Relaxed point defects in Sc2Mo3O12 (Pbcn)

Each is one defect in a periodic cell, named by the atoms that it adds and removes. Nearby atoms may have rearranged, and its site needn't be the most stable one. Unless it was free, the lattice is the bulk crystal's, which may come from another functional.

One interstitial Ni atom (Mo12NiO48Sc8, charge +2, atomic moments summing to 1.9 μB), loosely relaxed in r2SCAN:
69
Lattice="0 9.5919 0 0 0 9.6859 13.2955 0 0" pbc="T T T"
O 3.524 1.485 0.116
O 9.778 7.938 0.056
Sc 1.514 2.325 0.249
O 10.165 3.024 0.203
Sc 5.063 7.253 0.27
O 13.018 3.151 0.788
O 6.971 7.959 0.775
O 8.478 0.791 0.915
O 11.368 5.52 0.883
Mo 8.563 8.633 1.127
O 7.282 3.711 1.169
Mo 11.408 3.795 1.186
O 12.426 8.218 1.244
O 1.157 0.647 1.508
O 5.285 5.779 1.734
O 4.308 8.771 1.867
Ni 3.714 1.174 2.041
O 2.622 2.807 2.219
Mo 6.457 4.634 2.419
Mo 13.268 9.245 2.383
O 8.937 8.243 2.807
O 11.094 3.491 2.886
O 12.101 0.705 3.179
O 7.622 5.578 3.326
O 5.588 3.52 3.496
O 0.846 8.254 3.549
O 1.901 5.369 3.738
Mo 4.674 8.688 3.65
Mo 1.993 3.616 3.757
O 4.43 0.873 3.947
O 6.271 8.134 4.004
O 0.412 2.973 4.081
Sc 11.696 2.298 4.509
Sc 8.287 7.208 4.497
O 3.534 7.732 4.539
O 10.102 6.376 4.897
O 9.767 1.749 5.005
O 3.072 3.154 5.038
Sc 1.552 7.036 5.084
Sc 5.073 2.526 5.26
O 12.924 6.401 5.449
O 6.915 1.617 5.497
O 8.545 8.859 5.729
O 11.466 3.963 5.751
Mo 11.373 5.708 5.927
Mo 8.51 1.006 5.986
O 12.532 1.126 6.018
O 7.47 6.215 6.151
O 5.568 4.101 6.448
O 1.257 8.686 6.369
O 2.205 5.97 6.78
O 4.308 1.448 6.916
Mo 0.113 0.158 7.19
Mo 6.73 5.124 7.304
O 11.046 6.104 7.609
O 8.776 1.359 7.687
O 7.943 4.094 8.044
O 12.254 8.769 8.071
O 0.981 1.232 8.314
Mo 4.757 1.001 8.542
Mo 1.945 5.774 8.519
O 5.872 6.031 8.55
O 4.959 8.862 8.607
O 0.347 6.355 8.922
O 6.258 1.772 8.964
O 2.078 4.062 8.975
Sc 11.672 7.158 9.305
Sc 8.248 2.479 9.392
O 3.141 6.707 9.431

One interstitial Ni atom (Mo12NiO48Sc8, charge +4, atomic moments summing to 3.7 μB), loosely relaxed in r2SCAN:
69
Lattice="0 9.5919 0 0 0 9.6859 13.2955 0 0" pbc="T T T"
Sc 5.136 7.329 0.008
O 3.542 1.53 0.2
Sc 1.462 2.432 0.22
O 9.794 7.919 0.156
O 10.073 3.145 0.297
O 8.397 0.767 0.845
O 12.939 3.036 0.817
O 6.958 7.848 0.831
O 11.489 5.545 0.959
O 7.174 3.857 1.061
O 12.568 8.374 1.172
Mo 8.535 8.628 1.151
Mo 11.394 3.82 1.252
O 1.484 0.628 1.708
O 4.315 8.81 1.941
Ni 3.296 1.048 2.03
O 2.468 2.998 2.094
O 5.177 6.074 2.076
Mo 6.512 4.69 2.421
Mo 0.063 9.265 2.434
O 8.904 8.331 2.847
O 11.1 3.52 2.951
O 12.203 0.747 3.173
O 7.759 5.549 3.243
Mo 4.797 7.605 3.17
O 5.791 3.538 3.499
O 3.973 1.221 3.619
O 0.741 8.182 3.61
Mo 1.928 3.671 3.711
O 1.771 5.407 3.742
O 6.255 7.992 3.984
O 0.411 2.962 4.158
O 3.566 7.415 4.36
Sc 8.404 7.229 4.538
Sc 11.688 2.309 4.574
O 3.166 3.22 4.88
O 9.742 1.705 4.979
O 10.173 6.389 4.959
Sc 5.073 2.481 5.238
Sc 1.541 7.028 5.176
O 6.869 1.535 5.455
O 12.976 6.323 5.613
O 11.43 3.932 5.83
O 8.558 8.829 5.775
Mo 8.487 0.982 5.965
Mo 11.393 5.673 6.031
O 12.541 1.145 6.07
O 7.466 6.182 6.084
O 5.611 4.054 6.371
O 1.269 8.706 6.384
O 2.315 6.032 6.833
O 4.223 1.59 6.955
Mo 0.106 0.149 7.225
Mo 6.761 5.076 7.235
O 8.746 1.374 7.661
O 11.037 6.055 7.71
O 7.993 4.079 7.964
O 12.225 8.735 8.04
O 0.966 1.169 8.417
Mo 4.737 1.118 8.548
O 5.883 5.941 8.524
O 5.01 8.974 8.539
Mo 1.992 5.828 8.554
O 6.222 1.918 8.908
O 2.062 4.095 8.948
O 0.405 6.432 8.929
Sc 8.275 2.479 9.337
Sc 11.692 7.165 9.336
O 3.205 6.71 9.519

One interstitial Ni atom (Mo12NiO48Sc8), loosely relaxed in r2SCAN:
69
Lattice="0 9.5919 0 0 0 9.6859 13.2955 0 0" pbc="T T T"
O 9.81 7.933 0.019
O 10.223 3.012 0.082
Sc 5.055 7.193 0.272
Sc 1.605 2.381 0.353
O 7.007 7.956 0.583
O 13.011 3.211 0.751
O 8.553 0.767 0.918
O 11.325 5.541 0.878
Mo 11.399 3.803 1.133
Mo 8.566 8.603 1.066
O 7.59 3.634 1.2
O 12.443 8.246 1.265
O 5.522 5.592 1.492
O 1.102 0.743 1.562
O 2.41 3.362 2.049
O 4.426 8.269 1.976
Mo 6.581 4.468 2.364
Mo 13.258 9.298 2.414
Ni 4.125 3.361 2.536
O 8.872 8.137 2.739
O 11.062 3.462 2.825
O 12.053 0.704 3.222
O 5.748 3.154 3.347
O 7.578 5.452 3.43
O 0.846 8.33 3.589
Mo 4.705 8.557 3.693
Mo 2.014 3.757 3.85
O 4.57 0.69 4.025
O 0.449 2.931 4.01
O 1.799 5.487 3.988
O 6.306 7.978 4.125
Sc 11.762 2.369 4.481
Sc 8.231 7.182 4.486
O 3.507 7.714 4.669
O 10.124 6.423 4.886
O 9.804 1.803 4.951
Sc 4.979 2.39 5.172
O 3.035 3.165 5.18
Sc 1.577 7.195 5.181
O 6.977 1.644 5.515
O 12.903 6.565 5.567
O 8.616 8.877 5.627
O 11.534 4.051 5.707
Mo 8.566 1.018 5.929
Mo 11.376 5.788 5.952
O 12.478 1.235 6.081
O 5.61 4.099 6.217
O 7.566 6.193 6.19
O 1.257 8.848 6.439
O 4.425 1.407 6.922
O 2.227 6.105 6.85
Mo 6.682 5.078 7.215
Mo 0.056 0.257 7.253
O 8.875 1.306 7.646
O 10.995 6.117 7.64
O 7.824 4.017 8.044
O 12.208 8.801 8.086
O 0.873 1.297 8.414
O 5.726 6 8.371
Mo 4.761 1.015 8.598
Mo 1.916 5.773 8.551
O 4.768 8.857 8.748
O 1.976 4.036 8.824
O 6.324 1.686 9.045
O 0.32 6.38 8.965
Sc 8.291 2.405 9.32
Sc 11.696 7.177 9.319
O 3.117 6.566 9.568
O 3.532 1.702 9.662

One interstitial Ni atom (Mo12NiO48Sc8, charge -2), loosely relaxed in r2SCAN:
69
Lattice="0 9.5919 0 0 0 9.6859 13.2955 0 0" pbc="T T T"
O 10.151 3.253 0.031
O 9.623 7.678 0.194
Sc 1.589 2.435 0.31
Sc 5.026 7.192 0.369
O 12.934 3.077 0.764
O 8.907 0.775 0.889
O 11.536 5.601 0.939
O 6.708 8.476 0.886
Mo 11.392 3.851 1.135
O 12.408 8.514 1.153
Mo 8.535 8.666 1.225
O 7.624 3.3 1.425
O 5.913 5.589 1.399
O 1.31 0.8 1.628
O 2.274 3.568 1.958
Ni 5.989 0.074 2.1
O 4.143 7.496 2.238
Mo 6.819 4.493 2.439
Mo 0.054 9.381 2.372
O 10.996 3.475 2.816
O 8.783 8.172 2.909
O 12.25 0.846 3.259
O 8.033 5.412 3.325
O 5.721 3.643 3.542
O 0.786 8.224 3.487
O 5.134 0.67 3.655
Mo 1.996 3.833 3.684
Mo 4.781 8.368 3.654
O 0.377 3.269 4.086
O 2.142 5.555 4.051
O 6.167 7.461 4.277
Sc 11.745 2.454 4.484
O 3.167 2.906 4.633
Sc 8.22 7.107 4.591
O 3.376 8.358 4.796
O 9.92 1.577 4.923
Sc 5.128 2.314 5.025
O 10.195 6.643 5.017
Sc 1.658 7.301 5.144
O 7.126 1.846 5.449
O 13.016 6.436 5.541
O 11.35 4.089 5.695
O 8.369 8.853 5.749
Mo 8.595 1.005 5.938
Mo 11.425 5.83 5.985
O 12.491 1.408 6.13
O 7.598 5.898 6.169
O 5.418 3.988 6.412
O 1.037 8.833 6.444
O 4.637 1.244 6.785
O 2.263 6.235 6.86
Mo 13.203 0.29 7.289
Mo 6.568 5.005 7.289
O 8.923 1.379 7.633
O 11.112 6.134 7.697
O 11.936 8.89 8.026
O 7.622 3.957 8.241
O 5.749 6.16 8.363
Mo 4.761 0.979 8.532
O 0.789 1.206 8.515
Mo 1.857 5.857 8.535
O 1.699 4.103 8.73
O 4.538 8.851 8.858
O 0.343 6.649 8.962
O 6.357 1.491 9.114
O 3.505 1.89 9.387
Sc 8.3 2.354 9.389
Sc 11.603 7.276 9.369
O 3.144 6.437 9.587

One interstitial Ni atom (Mo12NiO48Sc8, charge -1, atomic moments summing to 0.9 μB), loosely relaxed in r2SCAN:
69
Lattice="0 9.5919 0 0 0 9.6859 13.2955 0 0" pbc="T T T"
O 9.828 7.96 0.013
O 10.225 3.005 0.067
Sc 5.066 7.187 0.295
Sc 1.628 2.4 0.381
O 7.022 7.978 0.589
O 13.004 3.22 0.713
O 8.567 0.78 0.928
O 11.306 5.543 0.861
Mo 11.396 3.801 1.114
Mo 8.582 8.616 1.072
O 7.579 3.611 1.165
O 12.47 8.225 1.25
O 5.532 5.632 1.482
O 1.082 0.753 1.569
O 2.369 3.409 2.026
O 4.433 8.319 1.967
Mo 6.591 4.476 2.356
Mo 13.252 9.29 2.413
Ni 4.104 3.345 2.601
O 8.899 8.149 2.741
O 11.078 3.447 2.809
O 12.01 0.66 3.211
O 5.736 3.172 3.376
O 7.531 5.489 3.489
O 0.844 8.33 3.591
Mo 4.697 8.576 3.695
Mo 2.023 3.71 3.878
O 0.468 2.808 3.992
O 1.778 5.457 4.031
O 4.512 0.695 4.054
O 6.314 8.043 4.129
Sc 11.794 2.359 4.467
Sc 8.213 7.174 4.474
O 3.515 7.685 4.652
O 10.119 6.4 4.875
O 9.815 1.828 4.958
Sc 4.944 2.427 5.161
Sc 1.587 7.167 5.164
O 2.984 3.148 5.272
O 6.974 1.64 5.517
O 12.887 6.608 5.567
O 8.642 8.889 5.604
O 11.594 4.06 5.69
Mo 8.57 1.027 5.924
Mo 11.378 5.791 5.941
O 12.491 1.223 6.08
O 5.611 4.135 6.201
O 7.578 6.235 6.223
O 1.276 8.844 6.444
O 4.429 1.407 6.92
O 2.233 6.11 6.856
Mo 6.688 5.092 7.212
Mo 0.071 0.251 7.254
O 8.877 1.302 7.646
O 10.984 6.11 7.632
O 7.833 4.012 8.014
O 12.216 8.789 8.077
O 0.865 1.294 8.425
O 5.734 5.998 8.38
Mo 4.758 0.987 8.588
Mo 1.922 5.772 8.554
O 4.778 8.827 8.721
O 2.002 4.034 8.816
O 6.32 1.663 9.043
O 0.31 6.357 8.955
Sc 8.267 2.413 9.326
Sc 11.697 7.172 9.305
O 3.106 6.583 9.571
O 3.519 1.654 9.661

One interstitial Ni atom (Mo12NiO48Sc8, charge +1, atomic moments summing to 1 μB), loosely relaxed in r2SCAN:
69
Lattice="0 9.5919 0 0 0 9.6859 13.2955 0 0" pbc="T T T"
O 9.834 7.967 0.016
O 10.222 3.046 0.132
O 3.669 1.808 0.234
Sc 5.051 7.232 0.254
Sc 1.576 2.396 0.369
O 7.006 7.975 0.514
O 13.025 3.233 0.798
O 11.349 5.574 0.901
O 8.554 0.769 0.951
Mo 8.563 8.599 1.052
O 7.475 3.579 1.212
Mo 11.406 3.841 1.174
O 12.479 8.342 1.223
O 5.496 5.646 1.573
O 1.146 0.817 1.661
Ni 4.332 2.599 1.873
O 4.456 8.337 1.954
O 2.517 3.36 2.098
Mo 6.507 4.465 2.378
Mo 13.265 9.342 2.436
O 8.842 8.067 2.711
O 11.059 3.503 2.862
O 12.052 0.734 3.257
O 5.436 3.273 3.283
O 7.557 5.331 3.494
O 0.813 8.327 3.594
Mo 4.716 8.56 3.685
Mo 1.927 3.751 3.763
O 1.78 5.484 3.937
O 0.366 3.015 4.02
O 4.621 0.699 4.059
O 6.299 7.931 4.112
Sc 11.702 2.377 4.533
Sc 8.229 7.139 4.482
O 3.492 7.713 4.617
O 3.072 3.127 4.931
O 10.12 6.411 4.884
O 9.777 1.795 4.989
Sc 5.017 2.393 5.224
Sc 1.568 7.18 5.164
O 6.955 1.651 5.534
O 12.899 6.558 5.552
O 8.589 8.868 5.611
O 11.513 4.052 5.76
Mo 8.543 0.997 5.956
Mo 11.37 5.796 5.963
O 12.563 1.294 6.113
O 5.608 4.13 6.202
O 7.588 6.2 6.23
O 1.278 8.843 6.417
O 2.218 6.07 6.831
O 4.315 1.564 7.027
Mo 6.687 5.081 7.232
Mo 0.123 0.271 7.261
O 10.999 6.169 7.644
O 8.872 1.274 7.669
O 7.806 3.992 8.059
O 12.25 8.831 8.069
O 5.74 5.995 8.403
O 1.001 1.251 8.454
Mo 1.928 5.764 8.541
Mo 4.744 1.068 8.654
O 4.664 8.913 8.746
O 2.011 4.028 8.859
O 6.366 1.599 8.996
O 0.328 6.362 8.954
Sc 8.325 2.401 9.344
Sc 11.722 7.21 9.32
O 3.126 6.583 9.538

One interstitial Ni atom (Mo12NiO48Sc8, charge +3, atomic moments summing to 1 μB), loosely relaxed in r2SCAN:
69
Lattice="0 9.5919 0 0 0 9.6859 13.2955 0 0" pbc="T T T"
O 9.822 7.914 0.126
O 3.49 1.437 0.177
Sc 1.509 2.342 0.207
O 10.153 3.086 0.216
Sc 5.102 7.242 0.226
O 13.01 3.028 0.831
O 6.978 7.982 0.768
O 8.514 0.799 0.893
O 11.491 5.509 0.918
O 12.599 8.358 1.137
Mo 8.575 8.646 1.138
O 7.248 3.747 1.167
Mo 11.43 3.78 1.207
O 1.512 0.631 1.662
O 5.265 5.843 1.749
O 4.168 8.878 1.815
Ni 3.411 1.058 2.025
O 2.726 2.797 2.211
Mo 6.429 4.672 2.42
Mo 0.112 9.264 2.381
O 8.913 8.291 2.832
O 11.089 3.474 2.898
O 12.25 0.74 3.134
O 7.604 5.61 3.319
O 5.563 3.569 3.513
O 0.802 8.181 3.556
Mo 4.594 8.713 3.606
O 1.931 5.337 3.748
O 4.161 0.91 3.807
Mo 2.02 3.592 3.773
O 6.207 8.245 3.939
O 0.433 2.97 4.073
Sc 11.687 2.293 4.527
Sc 8.296 7.213 4.497
O 3.498 7.716 4.483
O 10.1 6.382 4.932
O 9.765 1.701 4.996
O 3.039 3.131 5.094
Sc 1.545 6.981 5.131
Sc 5.069 2.555 5.251
O 6.867 1.584 5.413
O 12.926 6.366 5.47
O 8.497 8.85 5.748
O 11.452 3.945 5.759
Mo 8.466 1 5.959
O 12.556 1.107 6.001
Mo 11.367 5.69 5.953
O 7.459 6.215 6.134
O 5.573 4.089 6.435
O 1.269 8.662 6.368
O 2.241 5.941 6.788
O 4.322 1.484 6.957
Mo 0.11 0.127 7.182
Mo 6.735 5.12 7.286
O 11.064 6.079 7.641
O 8.691 1.392 7.656
O 7.95 4.104 8.033
O 12.234 8.73 8.02
O 0.955 1.184 8.352
Mo 1.969 5.774 8.53
O 5.864 6.02 8.531
Mo 4.756 1.003 8.574
O 4.978 8.873 8.585
O 0.376 6.364 8.914
O 6.242 1.774 9.018
O 2.096 4.055 9
Sc 11.695 7.15 9.318
Sc 8.242 2.503 9.401
O 3.154 6.719 9.435
